Relaxed structures from a DFT study of interstitial Ni at the threading mixed (a+c) dislocation in GaN (P63mc)

They can include metastable forms and reference structures, such as a clean host or a free molecule. Learned potentials proposed many of the starting structures, and made any amorphous part.

The defect in the dipole's cell (Ga336N336Ni, charge +2, net moment 2 μB), relaxed in r2SCAN:
673
Lattice="19.2073 -19.3712 2.4399 18.9034 19.3712 -3.2153 0 0 10.3674" pbc="T T T"
N 21.718 9.212 -1.765
N 16.976 11.989 -1.828
N 23.35 11.993 -1.781
N 20.188 11.981 -1.733
N 15.557 14.825 -1.696
N 18.774 14.764 -1.606
N 21.951 14.76 -1.611
Ga 28.032 7.464 -1.502
Ga 13.686 10.144 -1.529
Ga 15.299 7.283 -1.372
Ga 26.451 10.169 -1.367
N 20.661 17.537 -1.395
N 17.492 17.569 -1.376
Ga 24.913 7.425 -1.197
Ga 16.908 10.106 -1.25
Ga 23.307 10.157 -1.17
Ga 15.371 12.92 -1.248
Ga 24.95 12.919 -1.175
Ga 26.615 4.717 -1.122
Ga 18.553 7.345 -1.132
Ga 21.76 7.386 -1.079
Ga 20.128 10.127 -1.131
Ga 18.603 12.89 -1.087
Ga 21.796 12.904 -1.067
Ga 20.334 4.612 -0.914
Ga 23.507 4.649 -0.939
Ga 17.228 15.698 -0.915
Ga 20.407 15.674 -0.898
Ga 28.59 2.079 -0.77
Ga 25.451 1.916 -0.701
Ga 19.129 18.458 -0.666
Ga 35.379 0.997 -0.574
Ga 19.136 1.825 -0.632
Ga 22.294 1.868 -0.644
Ga 30.331 -0.533 -0.508
Ga 32.238 1.24 -0.538
Ga 24.201 -0.885 -0.354
Ga 27.343 -0.807 -0.378
N 32.559 4.764 -0.364
N 7.086 4.642 -0.277
Ga 12.854 0.543 -0.128
Ga 34.175 3.785 -0.085
N 10.361 4.58 -0.11
N 8.86 7.393 -0.068
Ga 9.893 0.847 0.035
Ga 6.749 0.917 0.049
Ga 3.592 0.926 0.072
N 10.515 10.199 0.088
N 31.366 -4.423 0.217
Ga 29.488 -3.596 0.176
N 12.121 7.329 0.223
Ga 16.781 -3.797 0.304
Ga 5.453 3.699 0.271
Ga 8.662 3.667 0.335
N 29.555 4.798 0.287
N 13.726 4.412 0.407
N 27.978 7.472 0.436
N 13.721 10.187 0.442
Ga 7.208 6.466 0.452
Ga 11.934 3.576 0.56
Ga 10.429 6.413 0.64
N 15.331 7.289 0.6
N 26.406 10.186 0.576
N 12.201 -4.77 0.72
Ga 31.185 4.082 0.744
N 24.894 7.416 0.748
N 16.923 10.124 0.715
N 15.38 12.964 0.714
Ga 15.391 -6.583 0.824
Ga 31.276 -6.357 0.767
N 26.599 4.684 0.82
N 18.569 7.333 0.831
N 20.121 10.135 0.826
N 23.283 10.167 0.78
N 24.9 12.95 0.773
N 10.643 -7.435 0.882
N 17.128 4.509 0.927
Ga 29.603 6.619 0.891
N 21.763 7.375 0.874
Ga 12.077 9.201 0.87
N 18.583 12.915 0.871
N 21.76 12.929 0.886
N 20.362 4.583 1.045
N 23.523 4.623 1.011
Ga 13.676 6.289 1.022
N 17.151 15.724 1.036
N 33.532 -1.663 1.091
Ga 28.018 9.281 1.063
Ga 13.69 12.055 1.101
N 20.346 15.708 1.055
N 7.555 -7.385 1.239
Ga 13.842 -4.056 1.178
N 28.657 1.997 1.171
Ga 15.281 9.172 1.205
Ga 12.275 -6.578 1.33
N 9.232 -4.664 1.268
N 16.01 1.643 1.346
N 19.165 1.784 1.327
N 22.329 1.835 1.313
N 25.492 1.877 1.256
Ga 26.501 6.534 1.317
Ga 24.883 9.25 1.347
N 19.07 18.496 1.284
Ga 33.229 -3.539 1.367
N 30.311 -0.563 1.417
N 35.371 1.032 1.382
N 32.248 1.311 1.384
Ga 28.188 3.829 1.421
Ga 16.955 6.4 1.409
Ga 18.519 9.195 1.42
Ga 16.951 11.972 1.391
Ga 10.691 -9.232 1.5
N 6.176 -4.606 1.506
Ga 23.371 6.481 1.521
Ga 21.725 9.223 1.465
Ga 20.176 11.971 1.494
Ga 23.353 11.991 1.454
Ga 15.463 14.79 1.469
N 11.207 -1.981 1.561
N 21.066 -0.962 1.641
N 24.222 -0.921 1.6
N 27.343 -0.844 1.563
Ga 15.6 3.514 1.581
Ga 20.192 6.45 1.552
Ga 18.74 14.738 1.605
Ga 21.931 14.745 1.617
N 8.072 -1.846 1.689
N 14.761 -1.361 1.696
N 17.894 -1.053 1.71
Ga 18.806 3.654 1.74
Ga 25.129 3.737 1.679
Ga 9.168 -6.499 1.781
Ga 10.835 -3.818 1.848
N 4.918 -1.829 1.777
Ga 35.196 -0.845 1.815
N 12.835 0.575 1.8
Ga 21.992 3.7 1.763
N 34.142 3.854 1.846
Ga 17.473 17.537 1.84
Ga 20.637 17.516 1.83
N 22.996 -3.709 1.907
N 26.18 -3.67 1.903
Ga 32.127 -0.606 1.917
N 19.852 -3.748 1.998
N 3.609 0.947 2.026
N 6.77 0.945 2.003
N 9.907 0.889 1.986
Ga 23.955 0.954 2.027
Ga 27.139 1.042 1.976
Ga 30.356 1.443 2.044
N 23.075 -14.725 2.131
N 24.797 -6.466 2.135
Ga 7.781 -3.703 2.141
N 29.444 -3.582 2.13
Ga 17.664 0.833 2.094
Ga 20.795 0.913 2.064
N 19.906 -14.719 2.206
N 24.824 -11.975 2.246
N 23.258 -9.231 2.244
N 21.607 -6.49 2.165
N 16.758 -3.88 2.24
Ga 14.655 0.581 2.244
Ga 33.859 2.007 2.18
N 5.475 3.722 2.229
N 21.627 -11.983 2.269
N 20.083 -9.251 2.348
N 26.473 -9.214 2.299
N 28.033 -6.44 2.259
Ga 4.658 -3.688 2.273
Ga 25.841 -1.791 2.327
Ga 28.992 -1.666 2.258
N 8.694 3.705 2.298
N 16.779 -14.663 2.402
N 18.469 -11.973 2.434
N 18.462 -6.54 2.357
Ga 19.537 -1.882 2.421
Ga 22.687 -1.839 2.352
Ga 12.881 -1.397 2.402
Ga 9.718 -0.997 2.388
N 7.23 6.487 2.412
Ga 16.383 -2.034 2.522
Ga 3.38 -0.918 2.514
Ga 6.542 -0.925 2.463
N 11.97 3.605 2.52
Ga 19.641 -18.441 2.561
N 16.929 -9.26 2.613
Ga 24.609 -4.593 2.615
N 31.069 3.742 2.561
N 10.466 6.436 2.607
Ga 21.487 -15.679 2.74
N 31.32 -6.313 2.719
Ga 21.458 -4.626 2.662
Ga 27.805 -4.546 2.652
Ga 11.572 1.705 2.716
Ga 8.398 1.823 2.731
Ga 5.23 1.855 2.724
N 15.328 -11.942 2.755
Ga 23.214 -7.379 2.819
N 15.332 -6.559 2.762
Ga 18.37 -4.685 2.841
Ga 2.067 1.852 2.757
N 29.544 6.544 2.826
N 12.111 9.207 2.843
Ga 18.35 -15.664 2.862
Ga 20.062 -12.915 2.947
Ga 23.22 -12.909 2.854
Ga 21.686 -10.156 2.929
Ga 24.859 -10.136 2.898
Ga 20.073 -7.413 2.935
Ga 26.409 -7.35 2.865
Ga 7.106 4.613 2.946
Ga 32.678 4.693 2.877
Ga 28.071 -10.124 3.025
N 13.782 -9.24 3.008
N 13.722 -3.774 2.995
N 13.734 6.306 3
N 27.969 9.245 3.002
Ga 18.544 -10.163 3.114
Ga 29.647 -7.296 3.124
Ga 10.366 4.534 3.103
N 13.691 12.11 3.075
Ga 16.937 -12.883 3.186
N 12.2 -11.897 3.203
Ga 16.958 -7.44 3.225
Ga 8.845 7.371 3.15
N 15.303 9.187 3.177
N 12.211 -6.525 3.269
Ga 15.309 -4.719 3.318
Ga 31.239 -4.419 3.267
N 33.084 -3.57 3.308
N 26.451 6.483 3.261
N 24.856 9.229 3.292
Ga 10.466 10.176 3.304
Ga 15.408 -10.141 3.445
N 10.635 -9.206 3.44
N 28.104 3.725 3.361
N 16.977 6.387 3.375
Ga 12.079 7.298 3.432
N 18.528 9.199 3.381
N 21.717 9.213 3.418
N 16.959 12.003 3.359
N 23.349 11.992 3.403
N 15.537 3.527 3.519
Ga 29.685 4.756 3.505
N 20.181 6.429 3.509
N 23.34 6.449 3.471
N 20.185 11.98 3.451
N 15.564 14.853 3.455
Ga 13.826 -12.799 3.599
N 25.069 3.686 3.624
Ga 13.754 4.418 3.639
Ga 13.669 10.17 3.638
N 18.794 14.758 3.565
N 21.958 14.758 3.57
Ga 13.835 -7.441 3.665
N 9.106 -6.46 3.724
N 18.765 3.626 3.698
N 21.945 3.659 3.717
Ga 28.036 7.458 3.677
N 10.736 -3.733 3.783
N 35.136 -0.824 3.758
N 32.118 -0.611 3.844
Ga 15.294 7.292 3.808
Ga 26.451 10.168 3.815
N 20.672 17.537 3.786
N 17.52 17.58 3.803
Ga 12.264 -10.101 3.87
N 27.081 1.002 3.938
Ga 16.899 10.114 3.93
Ga 15.351 12.947 3.921
Ga 12.35 -4.723 3.966
N 17.616 0.793 4.044
N 20.744 0.866 4.017
N 23.899 0.906 3.984
N 30.283 1.259 3.992
Ga 24.913 7.425 3.986
Ga 23.307 10.157 4.014
Ga 24.95 12.918 4.008
Ga 10.709 -7.412 4.127
N 7.709 -3.653 4.086
N 33.822 2.072 4.134
Ga 17.079 4.558 4.138
Ga 26.619 4.716 4.057
Ga 18.549 7.349 4.051
Ga 21.759 7.387 4.104
Ga 20.125 10.127 4.052
Ga 18.601 12.889 4.094
Ga 21.796 12.903 4.115
N 4.595 -3.647 4.222
N 28.869 -1.72 4.196
N 14.616 0.554 4.177
Ga 23.505 4.652 4.243
N 22.631 -1.888 4.307
N 25.782 -1.839 4.286
Ga 33.504 -1.75 4.287
N 12.825 -1.32 4.337
N 9.655 -0.944 4.347
Ga 20.331 4.615 4.269
Ga 17.289 15.709 4.254
Ga 20.423 15.675 4.282
N 19.483 -1.937 4.375
N 6.478 -0.877 4.417
Ga 28.613 2.071 4.409
N 19.647 -18.418 4.515
Ga 7.582 -7.382 4.481
Ga 9.262 -4.687 4.513
N 16.379 -2.113 4.472
N 3.318 -0.877 4.466
Ga 22.288 1.872 4.54
Ga 25.443 1.93 4.48
Ga 19.152 18.464 4.518
N 21.389 -4.672 4.612
N 24.529 -4.638 4.571
N 27.638 -4.636 4.593
Ga 30.353 -0.652 4.646
Ga 35.351 0.977 4.594
Ga 32.176 1.235 4.597
Ga 15.984 1.718 4.568
Ga 19.132 1.828 4.551
N 21.498 -15.66 4.692
Ga 6.169 -4.62 4.742
N 11.506 1.793 4.674
N 2.009 1.89 4.71
N 5.18 1.895 4.678
N 8.355 1.873 4.687
N 18.345 -15.641 4.81
N 23.226 -12.895 4.807
N 23.185 -7.402 4.772
N 26.399 -7.375 4.828
N 18.286 -4.745 4.785
Ga 11.154 -2.068 4.796
Ga 24.172 -0.878 4.828
Ga 27.285 -0.764 4.788
N 32.606 4.82 4.807
N 20.049 -12.904 4.896
N 21.667 -10.159 4.879
N 24.861 -10.136 4.855
N 20.023 -7.438 4.881
Ga 8.041 -1.878 4.916
Ga 14.73 -1.28 4.935
Ga 17.867 -0.991 4.933
Ga 21.029 -0.92 4.869
N 7.086 4.644 4.907
N 28.095 -10.122 4.991
Ga 4.892 -1.85 5.005
N 16.904 -12.868 5.127
N 18.505 -10.168 5.058
N 29.665 -7.313 5.098
N 30.856 -4.461 5.146
Ga 22.934 -3.676 5.139
Ga 26.05 -3.637 5.145
Ga 29.024 -3.491 5.09
Ga 12.852 0.544 5.056
Ga 34.177 3.782 5.089
N 10.36 4.582 5.074
N 8.864 7.4 5.117
N 16.887 -7.474 5.167
Ga 19.824 -3.708 5.233
Ga 9.891 0.846 5.218
Ga 6.747 0.917 5.233
Ga 18.118 -17.499 5.279
N 15.188 -4.813 5.255
Ga 3.587 0.924 5.254
N 10.527 10.222 5.277
Ga 19.961 -14.753 5.441
Ga 23.112 -14.752 5.361
N 15.351 -10.162 5.384
Ga 21.595 -6.466 5.398
Ga 24.757 -6.446 5.359
N 29.533 4.833 5.447
N 12.121 7.332 5.406
N 13.759 -12.845 5.535
Ga 21.656 -11.994 5.502
Ga 24.832 -11.987 5.474
Ga 23.258 -9.226 5.475
Ga 26.449 -9.216 5.522
Ga 27.957 -6.411 5.49
Ga 16.774 -3.796 5.488
Ga 5.453 3.699 5.455
Ga 8.662 3.668 5.519
Ga 16.864 -14.706 5.645
Ga 20.107 -9.242 5.586
N 13.759 -7.48 5.604
Ga 18.479 -6.51 5.598
N 13.723 4.413 5.588
Ga 7.211 6.47 5.636
N 27.97 7.485 5.618
N 13.735 10.172 5.613
Ga 18.523 -11.987 5.674
Ga 11.933 3.577 5.743
N 12.2 -10.137 5.809
Ga 10.43 6.414 5.824
N 15.333 7.284 5.782
N 26.404 10.19 5.759
Ga 16.978 -9.265 5.854
Ga 31.2 -6.297 5.883
N 12.199 -4.77 5.904
Ga 31.201 4.227 5.858
N 24.892 7.418 5.932
N 16.928 10.119 5.896
N 15.409 12.975 5.895
Ga 15.4 -11.968 5.992
Ga 15.39 -6.584 6.008
N 26.595 4.692 6
N 18.57 7.33 6.014
N 20.124 10.133 6.009
N 23.283 10.167 5.963
N 24.901 12.951 5.956
N 10.642 -7.436 6.065
N 17.13 4.507 6.109
Ga 29.595 6.645 6.07
N 21.763 7.375 6.057
Ga 12.081 9.201 6.054
N 18.597 12.918 6.054
N 21.765 12.93 6.069
N 20.363 4.582 6.229
N 23.523 4.625 6.194
Ga 13.676 6.287 6.206
Ga 28.015 9.291 6.246
N 17.236 15.737 6.21
N 20.375 15.711 6.236
Ga 13.841 -9.264 6.252
N 33.61 -1.563 6.264
Ga 13.752 11.998 6.293
Ga 12.272 -11.925 6.446
N 7.555 -7.386 6.423
Ga 13.839 -4.057 6.362
N 25.507 1.889 6.439
N 28.728 2.013 6.372
Ga 15.293 9.158 6.39
Ga 12.274 -6.579 6.513
N 9.232 -4.664 6.451
Ni 30.956 -3.188 6.506
N 30.567 -1.278 6.483
N 16.011 1.642 6.529
N 19.167 1.783 6.51
N 22.334 1.836 6.497
Ga 26.499 6.54 6.501
Ga 24.883 9.252 6.53
N 19.088 18.503 6.469
N 35.38 1.062 6.554
N 32.18 1.3 6.558
Ga 28.189 3.851 6.587
Ga 16.957 6.396 6.593
Ga 18.525 9.19 6.604
Ga 21.726 9.222 6.649
Ga 16.975 11.958 6.574
Ga 23.356 11.99 6.637
Ga 10.69 -9.233 6.682
N 6.178 -4.607 6.688
Ga 33.543 -3.369 6.738
N 11.208 -1.981 6.745
N 27.353 -0.787 6.741
Ga 20.193 6.448 6.736
Ga 23.371 6.482 6.706
Ga 20.185 11.967 6.678
Ga 15.653 14.757 6.731
N 21.067 -0.961 6.826
N 24.225 -0.915 6.783
Ga 15.604 3.512 6.768
Ga 18.793 14.736 6.803
Ga 21.948 14.744 6.804
N 8.073 -1.846 6.873
N 14.761 -1.361 6.88
N 17.894 -1.054 6.894
Ga 18.808 3.653 6.924
Ga 21.993 3.7 6.947
Ga 25.128 3.744 6.864
Ga 9.168 -6.5 6.965
Ga 10.835 -3.818 7.031
N 29.119 -3.48 7.034
N 4.922 -1.829 6.959
Ga 35.262 -0.796 7.005
N 12.835 0.575 6.984
N 34.128 3.845 7.024
Ga 17.501 17.547 7.038
Ga 20.651 17.518 7.018
N 22.986 -3.706 7.094
N 26.153 -3.664 7.107
Ga 32.156 -0.553 7.141
N 18.053 -17.459 7.231
N 19.848 -3.747 7.183
N 3.611 0.948 7.209
N 6.771 0.945 7.187
N 9.907 0.889 7.169
Ga 20.8 0.914 7.248
Ga 23.967 0.96 7.211
Ga 27.169 1.083 7.168
N 23.074 -14.726 7.315
N 21.606 -6.489 7.35
N 24.795 -6.462 7.318
Ga 7.782 -3.703 7.324
Ga 17.666 0.833 7.279
Ga 33.858 1.997 7.349
N 19.904 -14.723 7.389
N 24.825 -11.974 7.431
N 23.26 -9.231 7.429
N 16.757 -3.88 7.424
Ga 14.656 0.58 7.428
Ga 30.49 1.934 7.351
N 5.476 3.725 7.412
N 21.627 -11.984 7.453
N 20.085 -9.251 7.533
N 26.477 -9.21 7.484
N 18.463 -6.537 7.541
N 28.034 -6.417 7.46
Ga 4.663 -3.688 7.455
Ga 22.692 -1.835 7.539
Ga 25.848 -1.776 7.509
Ga 28.928 -1.641 7.488
N 8.694 3.705 7.481
N 16.784 -14.663 7.588
N 18.472 -11.972 7.618
Ga 19.539 -1.881 7.606
Ga 12.882 -1.397 7.586
Ga 9.719 -0.997 7.572
Ga 6.545 -0.924 7.646
N 7.233 6.491 7.595
Ga 19.628 -18.445 7.741
Ga 16.384 -2.033 7.707
Ga 3.388 -0.916 7.697
N 11.97 3.605 7.703
N 31.049 3.804 7.675
N 16.935 -9.253 7.795
Ga 21.455 -4.625 7.848
Ga 24.6 -4.589 7.808
N 10.467 6.436 7.79
Ga 21.485 -15.68 7.923
N 15.346 -11.923 7.934
N 15.334 -6.557 7.946
N 31.389 -6.276 7.892
Ga 27.809 -4.538 7.903
Ga 11.572 1.705 7.9
Ga 8.398 1.823 7.915
Ga 2.071 1.856 7.941
Ga 5.232 1.856 7.908
Ga 18.348 -15.671 8.043
Ga 23.221 -12.909 8.038
Ga 23.215 -7.378 8.002
Ga 26.41 -7.347 8.047
Ga 18.369 -4.683 8.026
N 29.542 6.55 8.008
N 12.122 9.201 8.026
Ga 20.063 -12.917 8.131
Ga 21.687 -10.157 8.113
Ga 24.861 -10.135 8.083
Ga 20.073 -7.413 8.118
Ga 7.107 4.616 8.129
Ga 32.694 4.686 8.078
Ga 28.078 -10.113 8.21
N 13.786 -9.236 8.191
N 13.721 -3.772 8.179
N 13.737 6.302 8.184
N 27.969 9.248 8.186
Ga 18.546 -10.163 8.297
Ga 29.675 -7.266 8.312
Ga 10.366 4.534 8.287
Ga 8.849 7.375 8.333
N 13.739 12.058 8.261
Ga 16.942 -12.883 8.368
N 12.207 -11.888 8.389
Ga 16.961 -7.435 8.409
N 26.451 6.484 8.445
N 15.316 9.171 8.362
N 12.212 -6.523 8.453
Ga 15.309 -4.717 8.502
N 28.106 3.737 8.534
N 24.857 9.23 8.476
Ga 10.483 10.177 8.485
Ga 15.416 -10.128 8.628
N 10.635 -9.202 8.623
N 33.353 -3.498 8.612
N 16.982 6.381 8.559
Ga 12.081 7.294 8.616
N 18.534 9.193 8.565
N 15.539 3.524 8.705
Ga 29.665 4.788 8.725
N 20.184 6.426 8.693
N 23.341 6.446 8.655
Ga 13.851 -12.759 8.783
Ga 13.837 -7.437 8.848
Ga 31.791 -4.612 8.773
N 25.073 3.68 8.81
Ga 13.756 4.416 8.824
N 9.106 -6.459 8.907
N 18.768 3.623 8.882
N 21.948 3.656 8.901
N 10.737 -3.733 8.966
N 35.175 -0.793 8.951
Ga 12.266 -10.091 9.052
N 32.124 -0.579 9.06
N 27.095 0.981 9.122
Ga 12.35 -4.722 9.15
N 17.619 0.791 9.228
N 20.75 0.863 9.201
N 23.907 0.9 9.166
N 30.319 1.361 9.169
Ga 10.71 -7.408 9.31
N 7.712 -3.653 9.269
N 33.851 2.08 9.297
Ga 17.083 4.554 9.324
N 4.604 -3.646 9.405
N 28.985 -1.761 9.431
N 14.619 0.552 9.36
N 22.653 -1.889 9.493
N 25.825 -1.84 9.463
Ga 33.553 -1.675 9.526
N 12.827 -1.321 9.521
N 9.657 -0.943 9.53
N 19.494 -1.938 9.56
N 3.327 -0.875 9.65
N 6.481 -0.876 9.601
N 19.649 -18.412 9.698
Ga 7.582 -7.38 9.665
Ga 9.264 -4.686 9.697
N 16.384 -2.113 9.656
N 21.419 -4.667 9.799
N 24.612 -4.624 9.764
Ga 15.986 1.715 9.753
N 21.498 -15.656 9.876
Ga 6.175 -4.62 9.926
N 27.909 -4.555 9.877
N 11.508 1.793 9.857
N 2.017 1.893 9.893
N 5.184 1.896 9.862
N 8.357 1.873 9.87
N 18.346 -15.632 9.992
N 23.229 -12.891 9.991
N 24.87 -10.126 10.039
N 23.202 -7.392 9.957
N 26.43 -7.352 10.009
N 18.297 -4.744 9.97
Ga 11.156 -2.068 9.98
N 20.05 -12.9 10.079
N 21.672 -10.154 10.063
N 20.03 -7.435 10.065
Ga 8.044 -1.878 10.1
Ga 14.733 -1.281 10.119
Ga 17.874 -0.993 10.117
Ga 21.042 -0.924 10.053
N 18.506 -10.168 10.242
N 28.106 -10.112 10.174
Ga 4.897 -1.849 10.19
N 16.898 -12.871 10.31
N 29.724 -7.293 10.277
Ga 22.978 -3.677 10.321
Ga 26.174 -3.629 10.318
N 16.889 -7.475 10.351
N 15.192 -4.812 10.439
Ga 19.84 -3.709 10.416
Ga 18.129 -17.484 10.464
Ga 23.114 -14.749 10.545
Ga 24.779 -6.438 10.545
Ga 19.963 -14.748 10.625
N 15.349 -10.167 10.57
Ga 21.605 -6.465 10.582
N 13.752 -12.859 10.724
Ga 21.658 -11.99 10.686
Ga 24.835 -11.981 10.657
Ga 23.264 -9.219 10.658
Ga 26.461 -9.204 10.707
Ga 28.007 -6.409 10.67
Ga 16.858 -14.711 10.826
Ga 20.109 -9.241 10.769
N 13.76 -7.479 10.788
Ga 18.483 -6.511 10.782
Ga 18.521 -11.988 10.857
N 12.201 -10.135 10.991
Ga 16.977 -9.267 11.039
Ga 15.398 -11.971 11.183
Ga 13.841 -9.263 11.437
Ga 12.271 -11.92 11.633
N 18.071 -17.448 12.416
